Relaxed structures from a DFT study of the reaction O-H* + SnCl4 → O-SnCl3* + HCl (first ligand exchange) on hydroxylated β-Ga2O3(010), with 5.8 terminal OH and 5.8 bridging OH per nm²

They can include metastable forms and reference structures, such as a clean host or a free molecule. Learned potentials proposed many of the starting structures, and made any amorphous part.

A slab (Cl3Ga48H31O88Sn), relaxed in r2SCAN+rVV10 with the first 64 atoms held:
171
Lattice="11.595 0 0 -2.9132 11.8541 0 0 0 27.5" pbc="T T F"
H 0.086 2.013 6
H 5.876 2.017 6.003
H 3.481 5.823 6.08
H 9.279 5.826 6.08
H 0.776 6.104 6.14
H 6.575 6.106 6.142
H 3.143 9.469 6.338
H 8.938 9.467 6.337
O 2.661 6.245 6.365
O 8.458 6.245 6.366
O -0.102 5.953 6.536
O 5.697 5.956 6.537
O 2.764 10.25 6.752
O 8.56 10.249 6.751
O -0.211 1.915 6.909
O 5.583 1.913 6.912
H -0.789 7.461 7.334
H 5.008 7.463 7.335
H 4.661 0.448 7.402
H 10.461 0.448 7.402
H -1.98 11.414 7.382
H 3.818 11.414 7.382
H 4.384 3.201 7.571
H 10.173 3.206 7.567
Ga 0.117 4.928 8.009
Ga 5.914 4.929 8.009
Ga 2.827 6.977 7.999
Ga 8.624 6.977 8
O 1.466 0.061 8.066
O 7.263 0.061 8.067
O -1.32 7.886 8.054
O 4.477 7.888 8.054
O 1.3 11.826 8.139
O 7.098 11.827 8.137
O 1.547 3.789 8.156
O 7.344 3.789 8.156
O 4.306 3.982 8.152
O 10.102 3.982 8.155
O 1.374 8.075 8.207
O 7.172 8.075 8.207
Ga 1.709 9.922 8.244
Ga 7.506 9.922 8.243
Ga 1.116 1.959 8.26
Ga 6.912 1.959 8.261
Ga 2.921 4.041 9.534
Ga 8.717 4.042 9.535
Ga 4.236 1.048 9.645
Ga 10.034 1.049 9.644
O 2.686 2.036 9.598
O 8.483 2.036 9.598
O 0.06 5.902 9.586
O 5.857 5.903 9.587
O 2.857 5.961 9.554
O 8.654 5.961 9.555
Ga -0.029 7.827 9.558
Ga 5.768 7.827 9.558
O 0.17 9.835 9.603
O 5.967 9.835 9.604
Ga -1.381 10.825 9.586
Ga 4.416 10.825 9.586
O 2.834 9.941 9.747
O 8.632 9.941 9.747
O 0.026 1.931 9.768
O 5.823 1.93 9.769
O -1.294 7.876 11.04
O 4.512 7.88 11.049
O 1.543 3.849 11.133
O 7.34 3.851 11.134
O 4.15 3.98 11.051
O 9.947 3.982 11.055
Ga -0.033 4.839 11.07
Ga 5.762 4.846 11.081
Ga 2.905 7.006 11.068
Ga 8.692 6.997 11.08
O 1.33 8.011 11.135
O 7.127 8.008 11.14
O 4.272 0.045 11.183
O 10.075 0.048 11.188
Ga 1.328 1.874 11.217
Ga 7.128 1.873 11.217
Ga 1.548 9.991 11.207
Ga 7.344 9.987 11.208
O -1.405 11.818 11.153
O 4.396 11.818 11.152
O 2.774 2.056 12.646
Ga 2.99 4.051 12.572
Ga 8.779 4.051 12.567
O 0.046 5.89 12.58
O 5.84 5.891 12.594
O 2.822 5.971 12.587
O 8.619 5.968 12.61
Ga -0.123 7.809 12.553
Ga 5.675 7.81 12.589
O 0.088 9.801 12.646
O 5.894 9.805 12.641
Ga 4.352 1.067 12.72
Ga 10.153 1.06 12.733
O 5.969 1.918 12.745
O 8.577 2.058 12.654
O 2.706 9.946 12.734
O 8.5 9.938 12.737
Ga -1.485 10.807 12.699
Ga 4.322 10.808 12.702
O 0.171 1.929 12.752
O 4.283 3.978 14.017
O 10.071 3.997 14.04
O -1.407 7.843 14.023
O 4.397 7.881 14.042
O 7.414 3.888 14.148
Ga 0.076 4.856 14.09
Ga 5.858 4.883 14.127
Ga 2.816 6.991 14.117
O 1.245 7.968 14.135
O 4.27 0.046 14.246
Ga 1.446 1.89 14.233
Ga 7.227 1.88 14.235
O 1.641 3.898 14.157
Ga 8.587 6.98 14.158
O 7.024 7.945 14.164
Ga 1.438 9.98 14.213
Ga 7.22 9.965 14.219
O 4.4 11.816 14.248
O 10.102 0.043 14.267
O -1.414 11.811 14.251
Ga 3.186 4.021 15.544
Ga 8.902 4.012 15.505
Ga -0.251 7.846 15.473
O 2.823 2.157 15.619
O 8.641 2.171 15.621
O 2.808 5.922 15.62
O 5.845 5.941 15.641
O 0.117 5.966 15.582
Ga 5.496 7.856 15.594
O 0.049 9.687 15.627
O 5.854 9.72 15.597
O 8.602 9.786 15.624
O 0.117 2.003 15.72
O 5.915 1.954 15.732
O 8.651 5.909 15.664
O 2.73 9.912 15.69
Ga 4.264 1.041 15.812
Ga 10.08 1.047 15.824
Ga -1.417 10.787 15.795
Ga 4.386 10.784 15.804
H -0.268 5.486 16.343
H 3.301 6.434 16.33
H 5.343 5.447 16.351
H 6.47 1.62 16.469
H 0.669 1.723 16.474
H 8.113 9.736 16.462
H 2.194 10.199 16.455
O 4.21 7.709 16.935
O 4.219 4.341 17.034
O 10.101 4.466 17.058
O -1.241 7.598 17.12
O 4.369 0.025 17.304
O -1.44 11.728 17.335
O 4.399 11.846 17.276
O 10.239 0.157 17.379
H 4.671 3.593 17.433
Sn 8.867 6.165 17.675
H -2.335 11.719 17.717
H 0.579 11.806 17.713
H 9.362 0.002 17.76
H 10.215 3.815 17.762
H 4.599 7.471 17.782
H 3.599 11.71 17.802
Cl 7.274 7.955 17.91
H -0.996 8.15 17.872
Cl 7.297 4.357 18.032
Cl 9.806 6.206 19.829

A slab (Cl3Ga48H31O88Sn), relaxed in r2SCAN+rVV10 with the first 64 atoms held:
171
Lattice="11.595 0 0 -2.9132 11.8541 0 0 0 27.5" pbc="T T F"
H 0.086 2.013 6
H 5.876 2.017 6.003
H 3.481 5.823 6.08
H 9.279 5.826 6.08
H 0.776 6.104 6.14
H 6.575 6.106 6.142
H 3.143 9.469 6.338
H 8.938 9.467 6.337
O 2.661 6.245 6.365
O 8.458 6.245 6.366
O -0.102 5.953 6.536
O 5.697 5.956 6.537
O 2.764 10.25 6.752
O 8.56 10.249 6.751
O -0.211 1.915 6.909
O 5.583 1.913 6.912
H -0.789 7.461 7.334
H 5.008 7.463 7.335
H 4.661 0.448 7.402
H 10.461 0.448 7.402
H -1.98 11.414 7.382
H 3.818 11.414 7.382
H 4.384 3.201 7.571
H 10.173 3.206 7.567
Ga 0.117 4.928 8.009
Ga 5.914 4.929 8.009
Ga 2.827 6.977 7.999
Ga 8.624 6.977 8
O 1.466 0.061 8.066
O 7.263 0.061 8.067
O -1.32 7.886 8.054
O 4.477 7.888 8.054
O 1.3 11.826 8.139
O 7.098 11.827 8.137
O 1.547 3.789 8.156
O 7.344 3.789 8.156
O 4.306 3.982 8.152
O 10.102 3.982 8.155
O 1.374 8.075 8.207
O 7.172 8.075 8.207
Ga 1.709 9.922 8.244
Ga 7.506 9.922 8.243
Ga 1.116 1.959 8.26
Ga 6.912 1.959 8.261
Ga 2.921 4.041 9.534
Ga 8.717 4.042 9.535
Ga 4.236 1.048 9.645
Ga 10.034 1.049 9.644
O 2.686 2.036 9.598
O 8.483 2.036 9.598
O 0.06 5.902 9.586
O 5.857 5.903 9.587
O 2.857 5.961 9.554
O 8.654 5.961 9.555
Ga -0.029 7.827 9.558
Ga 5.768 7.827 9.558
O 0.17 9.835 9.603
O 5.967 9.835 9.604
Ga -1.381 10.825 9.586
Ga 4.416 10.825 9.586
O 2.834 9.941 9.747
O 8.632 9.941 9.747
O 0.026 1.931 9.768
O 5.823 1.93 9.769
O 4.15 3.978 11.047
O -1.294 7.876 11.041
O 4.51 7.881 11.048
O 1.541 3.849 11.128
O 7.34 3.848 11.134
O 9.947 3.981 11.053
Ga -0.035 4.839 11.068
Ga 5.762 4.838 11.07
Ga 2.904 7.005 11.072
Ga 8.692 6.996 11.082
O 1.333 8.014 11.137
O 7.126 8.009 11.138
O 4.273 0.048 11.187
O 10.074 0.048 11.187
Ga 1.33 1.87 11.214
Ga 7.128 1.867 11.222
Ga 1.554 9.994 11.213
Ga 7.342 9.987 11.206
O -1.404 11.815 11.153
O 4.398 11.813 11.157
O 2.772 2.056 12.644
Ga 2.981 4.05 12.559
Ga 8.779 4.044 12.565
O 0.048 5.895 12.574
O 5.842 5.893 12.575
O 2.82 5.969 12.593
O 8.62 5.963 12.61
Ga -0.118 7.814 12.552
Ga 5.674 7.813 12.584
O 5.89 9.805 12.644
Ga 4.354 1.07 12.727
Ga 10.148 1.057 12.734
O 0.163 1.931 12.742
O 5.977 1.912 12.747
O 8.577 2.058 12.659
O 0.094 9.796 12.652
O 8.501 9.935 12.732
O 2.709 9.951 12.746
Ga -1.481 10.799 12.697
Ga 4.323 10.819 12.721
O 4.28 3.989 14.001
O 10.076 4.001 14.033
O -1.397 7.835 14.024
O 4.401 7.853 14.047
O 1.637 3.905 14.142
Ga 0.075 4.865 14.083
Ga 5.862 4.882 14.094
Ga 2.82 6.967 14.14
Ga 1.419 1.884 14.222
O 7.416 3.887 14.158
Ga 8.595 6.974 14.159
O 7.033 7.939 14.151
O 1.262 7.962 14.154
Ga 1.453 9.987 14.234
Ga 7.226 9.963 14.214
O -1.427 11.808 14.245
O 10.091 0.041 14.269
O 4.26 0.052 14.254
Ga 7.225 1.876 14.264
O 4.386 11.82 14.276
Ga 3.177 3.994 15.508
Ga 8.923 4.013 15.503
Ga -0.24 7.848 15.474
O 2.762 2.151 15.615
O 8.641 2.18 15.631
O 5.884 5.94 15.61
O 0.132 5.963 15.584
Ga 5.519 7.854 15.581
O 0.049 9.689 15.623
O 5.864 9.707 15.581
O 8.606 9.778 15.62
O 0.087 2.015 15.703
O 5.847 1.958 15.658
O 2.837 5.887 15.66
O 8.671 5.909 15.671
O 2.731 9.943 15.716
Ga 4.218 1.048 15.822
Ga 10.061 1.035 15.837
Ga -1.417 10.789 15.793
Ga 4.404 10.783 15.839
H 5.852 2.711 16.276
H 5.458 5.445 16.349
H -0.254 5.481 16.343
H 3.359 6.402 16.353
H 0.646 1.752 16.457
H 8.108 9.765 16.455
H 2.206 10.268 16.479
O 4.448 4.025 16.874
O 4.241 7.646 16.921
O 10.108 4.461 17.066
O -1.214 7.595 17.126
O 4.361 0.028 17.299
O -1.436 11.711 17.341
O 10.288 0.15 17.383
O 4.623 11.59 17.425
H 6.745 0.198 17.723
Sn 8.891 6.171 17.682
H -2.343 11.729 17.696
H 0.579 11.786 17.719
H 6.495 11.802 17.748
H 10.211 3.805 17.767
H 4.165 3.982 17.791
H 4.604 7.668 17.81
Cl 7.301 7.965 17.917
H -1.006 8.189 17.857
Cl 7.298 4.393 18.073
Cl 9.839 6.206 19.834

A slab (Cl3Ga48H31O88Sn), relaxed in r2SCAN+rVV10 with the first 64 atoms held:
171
Lattice="11.595 0 0 -2.9132 11.8541 0 0 0 27.5" pbc="T T F"
H 0.086 2.013 6
H 5.876 2.017 6.003
H 3.481 5.823 6.08
H 9.279 5.826 6.08
H 0.776 6.104 6.14
H 6.575 6.106 6.142
H 3.143 9.469 6.338
H 8.938 9.467 6.337
O 2.661 6.245 6.366
O 8.458 6.245 6.366
O -0.102 5.953 6.536
O 5.697 5.956 6.538
O 2.764 10.25 6.752
O 8.56 10.249 6.75
O -0.211 1.915 6.909
O 5.583 1.913 6.912
H -0.789 7.461 7.334
H 5.008 7.463 7.335
H 4.661 0.448 7.402
H 10.461 0.448 7.402
H -1.98 11.414 7.382
H 3.818 11.414 7.382
H 4.384 3.201 7.571
H 10.173 3.206 7.567
Ga 0.117 4.928 8.009
Ga 5.914 4.929 8.009
Ga 2.827 6.977 7.999
Ga 8.624 6.977 8
O 1.466 0.061 8.066
O 7.262 0.062 8.067
O -1.32 7.886 8.054
O 4.476 7.888 8.054
O 1.3 11.826 8.138
O 7.098 11.827 8.137
O 1.547 3.789 8.156
O 7.344 3.789 8.156
O 4.306 3.982 8.152
O 10.102 3.982 8.155
O 1.374 8.075 8.206
O 7.172 8.075 8.206
Ga 1.709 9.922 8.244
Ga 7.506 9.922 8.244
Ga 1.116 1.959 8.26
Ga 6.912 1.959 8.261
Ga 2.921 4.041 9.534
Ga 8.717 4.042 9.535
Ga 4.236 1.048 9.644
Ga 10.034 1.049 9.644
O 2.686 2.036 9.598
O 8.483 2.036 9.598
O 0.06 5.902 9.586
O 5.857 5.903 9.587
O 2.857 5.961 9.554
O 8.654 5.961 9.554
Ga -0.03 7.827 9.558
Ga 5.768 7.827 9.558
O 0.17 9.834 9.603
O 5.967 9.835 9.604
Ga -1.381 10.825 9.586
Ga 4.416 10.825 9.586
O 2.834 9.941 9.747
O 8.632 9.941 9.747
O 0.026 1.931 9.768
O 5.823 1.93 9.769
O 4.154 3.983 11.05
O -1.292 7.884 11.038
O 4.507 7.877 11.044
O 1.54 3.849 11.133
O 7.338 3.851 11.136
O 9.943 3.979 11.055
Ga -0.04 4.839 11.071
Ga 5.766 4.85 11.088
Ga 2.895 7.008 11.06
Ga 8.699 7.003 11.071
O 1.329 8.017 11.136
O 7.128 8.01 11.136
O 10.071 0.047 11.186
O 4.275 0.051 11.189
Ga 1.326 1.871 11.222
Ga 7.126 1.872 11.217
Ga 1.546 9.995 11.21
Ga 7.347 9.992 11.212
O -1.401 11.819 11.154
O 4.393 11.813 11.156
Ga 2.983 4.045 12.554
Ga 8.776 4.047 12.581
O 0.042 5.901 12.573
O 5.839 5.891 12.61
O 2.814 5.964 12.575
O 8.615 5.966 12.589
Ga -0.128 7.824 12.566
Ga 5.682 7.808 12.56
O 0.091 9.815 12.641
O 5.891 9.792 12.646
Ga 4.35 1.069 12.729
Ga 10.147 1.062 12.732
O 0.169 1.919 12.744
O 5.966 1.927 12.744
O 2.775 2.066 12.664
O 8.568 2.053 12.65
O 2.705 9.938 12.743
O 8.509 9.945 12.739
Ga -1.479 10.823 12.713
Ga 4.322 10.802 12.705
O 4.271 4.023 14.025
O 10.057 3.998 14.03
O -1.414 7.871 14.013
O 4.394 7.851 14.035
Ga 0.042 4.887 14.093
Ga 2.791 7 14.085
Ga 8.614 6.957 14.134
O 1.234 7.966 14.139
O 7.061 7.956 14.144
O 10.065 0.021 14.246
Ga 7.227 1.882 14.231
O 1.607 3.899 14.165
O 7.433 3.911 14.172
Ga 5.874 4.883 14.154
Ga 1.433 9.975 14.223
Ga 7.252 9.962 14.229
O 4.277 0.053 14.263
Ga 1.399 1.893 14.268
O -1.426 11.833 14.267
O 4.366 11.807 14.255
Ga 3.133 4.02 15.482
Ga 5.57 7.843 15.492
Ga -0.304 7.863 15.531
O 5.834 2.037 15.626
O 8.587 2.126 15.601
Ga 8.959 3.984 15.579
O 2.772 5.901 15.592
O 0.093 5.965 15.593
O 0.05 9.71 15.583
O 5.828 9.676 15.603
O 0.031 1.95 15.659
O 2.803 2.188 15.655
O 8.668 5.898 15.659
O 5.844 5.952 15.662
O 2.741 9.855 15.724
O 8.546 9.892 15.728
Ga 10.015 1.005 15.821
Ga 4.242 1.056 15.822
Ga -1.403 10.806 15.818
Ga 4.379 10.788 15.806
H -0.085 2.756 16.206
H -0.366 5.476 16.319
H 3.177 6.386 16.341
H 9.16 6.405 16.369
H 6.277 2.253 16.461
H 2.206 10.229 16.457
H 8.009 10.258 16.47
O 10.383 4.02 16.832
O -1.312 7.513 17.032
O 4.161 4.257 17.115
O 4.401 7.389 17.067
O 4.471 0.057 17.306
O 7.308 11.819 17.279
O -1.212 11.555 17.437
O 4.498 11.583 17.412
H -1.719 8.258 17.481
H 0.881 0.109 17.743
Sn 5.642 5.697 17.673
H 0.682 11.748 17.701
H 6.446 11.683 17.706
Cl 7.261 3.896 17.842
H 10.1 4.047 17.751
H 4.285 8.052 17.76
H 3.625 11.82 17.754
H 3.875 3.755 17.888
Cl 7.212 7.48 18.063
Cl 4.725 5.581 19.832

A slab (Cl3Ga48H31O88Sn), relaxed in r2SCAN+rVV10 with the first 64 atoms held:
171
Lattice="11.595 0 0 -2.9132 11.8541 0 0 0 27.5" pbc="T T F"
H 0.086 2.013 6
H 5.876 2.017 6.003
H 3.481 5.823 6.08
H 9.279 5.826 6.08
H 0.776 6.104 6.14
H 6.575 6.106 6.142
H 3.143 9.469 6.338
H 8.938 9.467 6.337
O 2.661 6.245 6.365
O 8.458 6.245 6.366
O -0.102 5.953 6.536
O 5.697 5.956 6.537
O 2.764 10.25 6.752
O 8.56 10.249 6.751
O -0.211 1.915 6.909
O 5.583 1.913 6.912
H -0.789 7.461 7.334
H 5.008 7.463 7.335
H 4.661 0.448 7.402
H 10.461 0.448 7.402
H -1.98 11.414 7.382
H 3.818 11.414 7.382
H 4.384 3.201 7.571
H 10.173 3.206 7.567
Ga 0.117 4.928 8.009
Ga 5.914 4.929 8.009
Ga 2.827 6.977 7.999
Ga 8.624 6.977 8
O 1.466 0.061 8.066
O 7.263 0.061 8.067
O -1.32 7.886 8.054
O 4.477 7.888 8.054
O 1.3 11.826 8.139
O 7.098 11.827 8.137
O 1.547 3.789 8.156
O 7.344 3.789 8.156
O 4.306 3.982 8.152
O 10.102 3.982 8.155
O 1.374 8.075 8.207
O 7.172 8.075 8.207
Ga 1.709 9.922 8.244
Ga 7.506 9.922 8.243
Ga 1.116 1.959 8.26
Ga 6.912 1.959 8.261
Ga 2.921 4.041 9.534
Ga 8.717 4.042 9.535
Ga 4.236 1.048 9.645
Ga 10.034 1.049 9.644
O 2.686 2.036 9.598
O 8.483 2.036 9.598
O 0.06 5.902 9.586
O 5.857 5.903 9.587
O 2.857 5.961 9.554
O 8.654 5.961 9.555
Ga -0.029 7.827 9.558
Ga 5.768 7.827 9.558
O 0.17 9.835 9.603
O 5.967 9.835 9.604
Ga -1.381 10.825 9.586
Ga 4.416 10.825 9.586
O 2.834 9.941 9.747
O 8.632 9.941 9.747
O 0.026 1.931 9.768
O 5.823 1.93 9.769
O 9.948 3.986 11.05
O -1.291 7.883 11.042
O 4.509 7.879 11.039
O 1.544 3.843 11.136
O 7.338 3.854 11.132
O 4.154 3.978 11.05
Ga -0.03 4.84 11.072
Ga 5.761 4.848 11.085
Ga 2.898 7.008 11.061
Ga 8.7 7.004 11.072
O 1.329 8.013 11.138
O 7.131 8.013 11.141
O 4.395 11.821 11.148
O 4.273 0.047 11.189
O 10.071 0.051 11.19
Ga 1.328 1.87 11.221
Ga 7.124 1.876 11.216
Ga 1.542 9.989 11.21
Ga 7.347 9.994 11.214
O -1.403 11.816 11.155
Ga 2.997 4.033 12.572
Ga 8.779 4.059 12.562
O 0.048 5.903 12.575
O 2.816 5.949 12.567
O 5.847 5.895 12.601
O 8.614 5.973 12.597
Ga -0.132 7.821 12.574
Ga 5.683 7.812 12.561
O 0.09 9.805 12.648
O 5.894 9.797 12.646
Ga 4.353 1.048 12.736
Ga 10.146 1.071 12.733
O 0.172 1.921 12.745
O 5.954 1.938 12.741
O 2.782 2.051 12.663
O 8.569 2.072 12.652
O 2.698 9.947 12.733
O 8.507 9.942 12.748
Ga -1.477 10.816 12.711
Ga 4.318 10.798 12.685
O 4.287 4.004 14.029
O 10.079 4.009 14.008
O 4.385 7.849 13.993
O -1.418 7.852 14.03
Ga 0.075 4.891 14.095
Ga 2.795 6.965 14.086
Ga 8.594 6.965 14.147
Ga 7.21 1.92 14.223
O 1.626 3.897 14.171
O 7.428 3.93 14.171
Ga 5.863 4.908 14.152
O 1.24 7.948 14.153
O 7.036 7.951 14.18
Ga 1.446 9.946 14.245
Ga 7.254 9.966 14.237
O 4.386 11.845 14.206
O 4.307 0.026 14.285
O 10.074 0.04 14.256
Ga 1.417 1.899 14.259
O -1.418 11.833 14.26
Ga 3.185 4.015 15.549
Ga 8.988 4 15.521
Ga 5.466 7.874 15.521
O 2.816 2.165 15.619
O 8.577 2.158 15.618
O 2.792 5.903 15.603
O 0.076 5.956 15.608
Ga -0.309 7.855 15.552
O 0.046 9.697 15.576
O 5.863 9.722 15.608
O 2.826 9.841 15.64
O 0.041 1.955 15.668
O 5.901 2.005 15.725
O 8.625 5.893 15.684
O 5.835 5.979 15.684
O 8.549 9.912 15.742
Ga 4.415 10.834 15.743
Ga 10.011 1.034 15.82
Ga 4.277 1.087 15.792
Ga -1.394 10.8 15.8
H 2.989 8.998 16.125
H -0.034 2.745 16.235
H -0.369 5.473 16.343
H 3.218 6.397 16.347
H 6.441 1.551 16.423
H 5.316 5.486 16.383
H 9.137 6.402 16.378
H 8.014 10.305 16.471
O 4.118 7.806 16.821
O 10.312 4.029 16.866
O 4.238 4.345 17.031
O -1.378 7.519 17.022
O 7.026 0.054 17.171
O 7.309 11.844 17.278
O -1.179 11.557 17.423
O 4.266 0.294 17.453
H 4.555 3.589 17.531
H -1.622 8.271 17.567
H 3.319 0.048 17.671
H 0.969 0.21 17.718
H 4.322 8.127 17.713
H 10.023 4.03 17.782
H 6.493 11.685 17.772
Sn 2.91 11.165 18.555
Cl 1.419 9.362 18.761
Cl 4.771 9.807 19.32
Cl 5.677 0.853 20.275
